Relaxed structures: R-3m Ba3V2O8(0001) on R-3m RbDyO2(0001)

2 cells of Ba3V2O8(0001) on 6 of RbDyO2(0001), with [1-210] along [1-100]; the film is strained by +4.4% and +4.4% in the plane and −2.6% along its normal. The learned potential PET-MAD placed the film on the substrate, for up to three pairs of terminations. DFT then relaxed up to 6 Å on each side of the interface, with the rest of the substrate held and the rest of the film rigid, and the same atoms of each slab alone.

The interface (18 Ba, 18 Dy, 84 O, 18 Rb and 12 V atoms), relaxed in r2SCAN+rVV10:
150
Lattice="-5.1997 -3.002 0 5.1997 -9.0061 0 0 0 53.76" pbc="T T F"
Rb 1.603 -9.084 7.071
Rb -0.13 -6.082 7.071
Rb -1.863 -3.079 7.071
O 3.398 -10.044 8.906
O 1.665 -7.042 8.906
O -0.069 -4.04 8.906
O 0.041 -9.98 9.017
O -1.693 -6.978 9.017
O -3.426 -3.976 9.017
Dy 3.473 -7.999 10.001
Dy 1.74 -4.997 10.001
Dy 0.006 -1.995 10.001
Dy 1.717 -11.014 10.148
Dy -0.016 -8.012 10.148
Dy -1.749 -5.01 10.148
O 5.16 -9.027 11.217
O 3.427 -6.024 11.217
O 1.694 -3.022 11.217
O 1.754 -8.991 11.269
O 0.02 -5.989 11.269
O -1.713 -2.987 11.269
Rb 0 -10.007 13.316
Rb -1.733 -7.005 13.316
Rb 1.733 -7.005 13.316
Rb -3.466 -4.003 13.316
Rb 0 -4.003 13.316
Rb -1.733 -1.001 13.316
O 0 -8.005 15.409
O 3.466 -8.005 15.409
O -1.733 -5.003 15.409
O 1.733 -5.003 15.409
O -3.466 -2.001 15.409
O 0 -2.001 15.409
Dy 1.733 -9.006 16.553
Dy 0 -6.004 16.553
Dy 3.466 -6.004 16.553
Dy -1.733 -3.002 16.553
Dy 1.733 -3.002 16.553
Dy 0 0 16.553
O 0 -10.007 17.698
O -1.733 -7.005 17.698
O 1.733 -7.005 17.698
O -3.466 -4.003 17.698
O 0 -4.003 17.698
O -1.733 -1.001 17.698
Rb 0 -8.005 19.791
Rb 3.466 -8.005 19.791
Rb -1.733 -5.003 19.791
Rb 1.733 -5.003 19.791
Rb -3.466 -2.001 19.791
Rb 0 -2.001 19.791
O -1.731 -2.998 21.844
O 0 -11.981 21.864
O -1.724 -9.006 21.941
O 1.722 -8.992 21.909
O -3.448 -6.012 21.858
O 0.01 -6.028 21.893
Dy 3.475 -9.977 22.967
Dy -3.481 -4.001 22.967
Dy 0.022 -4.029 22.961
Dy -0.019 -10.003 23.103
Dy -1.704 -7.023 23.096
Dy 1.742 -6.979 23.105
O -1.743 -4.991 24.143
O 0.031 -2.004 24.105
O 3.478 -8.065 24.189
O 0.029 -7.979 24.226
O 1.689 -4.962 24.171
O -3.45 -2.006 24.153
Rb -1.677 -2.983 25.788
Rb 1.73 -9 26.02
Rb -3.439 -6.028 26.052
Ba 0.095 -6.22 27.404
Ba 5.076 -8.803 27.516
O -0.207 -8.901 28.108
O 2.396 -4.753 28.119
O -2.002 -4.574 28.136
O 2.717 -7.523 28.237
O -2.849 -1.869 28.183
O -0.125 -2.478 28.274
V 3.385 -6.009 28.72
V -1.685 -3.006 28.778
O 0.004 -6.071 30.043
O -0.011 -11.935 30.059
Ba 1.614 -9.068 30.234
Ba -3.343 -5.987 30.202
O -1.746 -8.886 30.4
O -1.812 -3.09 30.448
V 0.009 -6.019 31.744
V 0.001 -0.011 31.756
O 0.782 -10.583 32.311
O 3.578 -9.004 32.312
O 0.814 -7.45 32.307
O -1.621 -6.002 32.312
O 0.782 -4.579 32.311
O 0.814 -1.446 32.307
Ba -1.723 -9.021 32.909
Ba -1.723 -3.017 32.909
Ba 1.721 -9.008 34.425
Ba 1.721 -3.004 34.425
O -0.812 -10.583 35.024
O -0.788 -7.448 35.026
O 1.621 -6.033 35.018
O -0.812 -4.579 35.024
O -3.578 -3.031 35.018
O -0.788 -1.444 35.026
V -0.006 -6.011 35.576
V -0.006 -0.006 35.576
O 1.742 -9.021 36.972
O 1.742 -3.017 36.972
Ba 3.465 -6.014 37.121
Ba -1.734 -3.012 37.121
O 5.191 -9.008 37.273
O -0.008 -6.006 37.273
V 1.739 -9.02 38.668
V 1.739 -3.016 38.668
O 2.548 -10.452 39.219
O 0.112 -9.004 39.225
O 2.515 -7.581 39.223
O -2.685 -4.579 39.223
O 2.547 -4.447 39.219
O 0.112 -3 39.225
Ba 0.01 -6.019 39.821
Ba -5.189 -3.017 39.821
Ba 3.455 -6.006 41.337
Ba -1.745 -3.004 41.337
O 0.945 -10.45 41.938
O 3.355 -9.035 41.93
O 0.922 -7.581 41.936
O -1.845 -6.033 41.93
O -4.278 -4.579 41.936
O 0.946 -4.446 41.938
V 1.728 -9.013 42.464
V 1.728 -3.009 42.464
O -1.696 -9.046 43.843
O -1.696 -3.042 43.843
Ba 0 -6.009 44.121
Ba 0 -0.005 44.121
O 1.731 -9.015 44.17
O 1.731 -3.011 44.17
V 3.476 -6.023 45.548
V -1.724 -3.021 45.548
O -0.943 -7.605 46.107
O 4.281 -7.42 46.129
O 1.851 -6.026 46.091
O -0.919 -4.418 46.129
O -3.348 -3.024 46.091
O -0.943 -1.601 46.107
Ba 1.773 -9.025 46.56
Ba -3.427 -6.023 46.56

The strained slab of R-3m Ba3V2O8(0001) alone (18 Ba, 48 O and 12 V atoms), relaxed in r2SCAN+rVV10:
78
Lattice="-5.1997 -3.002 0 5.1997 -9.0061 0 0 0 32" pbc="T T F"
Ba 0.055 -6.017 6.559
Ba -5.157 -2.993 6.557
O 2.973 -7.516 6.891
O -2.194 -4.516 6.885
O -2.779 -1.773 7.044
O -0.111 -8.67 7.117
O 2.422 -4.77 7.057
O -0.106 -2.636 7.125
V 3.472 -6.024 7.581
V -1.72 -3.016 7.575
Ba 1.843 -8.908 9.036
O -0.048 -6.047 8.965
Ba -3.345 -5.888 9.031
O -0.043 -0.036 8.965
O 3.338 -6.201 9.268
O -1.87 -3.189 9.263
V 0.017 -6.007 10.665
V -5.183 -3.004 10.665
O 0.794 -10.573 11.198
O 3.59 -8.994 11.2
O 0.826 -7.44 11.194
O -1.61 -5.992 11.2
O 0.794 -4.569 11.198
O 0.826 -1.436 11.194
Ba -1.711 -9.012 11.796
Ba -1.711 -3.007 11.796
Ba 1.733 -8.998 13.312
Ba -3.466 -5.996 13.312
O -0.8 -10.574 13.911
O -0.776 -7.438 13.913
O 1.633 -6.023 13.905
O -0.8 -4.569 13.911
O -3.567 -3.021 13.905
O -0.776 -1.434 13.913
V 0.006 -6.001 14.464
V -5.194 -2.999 14.464
O 1.754 -9.011 15.859
O -3.446 -6.009 15.859
Ba -1.722 -9.006 16.009
Ba -1.722 -3.002 16.009
O 0.003 -12 16.16
O 0.003 -5.996 16.16
V 1.751 -9.011 17.556
V -3.449 -6.009 17.556
O 2.559 -10.442 18.106
O 0.124 -8.994 18.112
O 2.527 -7.571 18.11
O -2.673 -4.569 18.11
O 2.559 -4.438 18.106
O 0.124 -2.99 18.112
Ba 0.022 -6.01 18.708
Ba -5.178 -3.007 18.708
Ba -1.733 -8.998 20.224
Ba -1.733 -2.994 20.224
O 0.957 -10.44 20.825
O 3.366 -9.025 20.818
O 0.933 -7.572 20.823
O -1.833 -6.023 20.818
O -4.266 -4.569 20.823
O 0.957 -4.436 20.825
V 1.739 -9.003 21.351
V -3.46 -6.001 21.351
O -1.684 -9.036 22.73
O -1.684 -3.032 22.73
Ba 0.012 -5.999 23.008
Ba -5.187 -2.997 23.008
O 1.742 -9.005 23.057
O -3.457 -6.003 23.057
V -1.712 -9.015 24.435
V -1.712 -3.011 24.435
O -0.907 -10.412 25.017
O -0.931 -7.596 24.994
O 1.863 -6.016 24.979
O -0.907 -4.408 25.017
O -3.337 -3.014 24.979
O -0.931 -1.591 24.994
Ba 1.785 -9.015 25.447
Ba -3.415 -6.013 25.447
